Relaxed surfaces of Ag2Te2O7 (Imma)

Miller indices refer to the conventional cell with roughly a = 7.3 Å, b = 10.2 Å, c = 7.6 Å. A slab's termination, or an adsorbate's site, needn't be the most stable one. Unless it was free, the lattice is the bulk crystal's, which may come from another functional.

A (010) slab (8 Ag, 28 O and 8 Te atoms), relaxed in r2SCAN:
44
Lattice="7.2989 0 0 0 7.5779 0 0 0 26.3417" pbc="T T F"
O 0 5.572 7.657
Te 0 3.781 8.3
Ag 0 7.435 8.437
O 0 1.879 9.161
O 2.04 6.942 9.208
O 5.258 6.942 9.208
O 1.454 4.115 9.524
O 5.845 4.115 9.524
Te 1.848 5.736 10.603
Te 5.451 5.736 10.603
Ag 1.73 1.792 10.727
Ag 5.569 1.792 10.727
O 3.649 5.033 10.651
O 0 6.288 10.835
O 2.216 7.154 11.884
O 5.083 7.154 11.884
O 1.539 4.522 12.102
O 5.76 4.522 12.102
O 3.649 1.783 12.159
O 0 2.279 12.357
Te 3.649 0.145 13.119
Ag 0 0.078 13.165
Te 0 3.934 13.223
Ag 3.649 3.867 13.177
O 3.649 6.068 13.984
O 2.111 0.733 14.239
O 5.188 0.733 14.239
O 0 5.572 14.183
O 1.433 3.365 14.458
O 5.866 3.365 14.458
O 3.649 2.499 15.507
Ag 1.919 5.581 15.615
Ag 5.38 5.581 15.615
O 0 1.245 15.69
Te 1.802 1.947 15.739
Te 5.497 1.947 15.739
O 2.195 0.326 16.818
O 5.104 0.326 16.818
O 1.609 3.153 17.134
O 5.69 3.153 17.134
O 3.649 5.668 17.18
Ag 3.649 3.646 17.904
Te 3.649 7.57 18.042
O 3.649 1.783 18.684
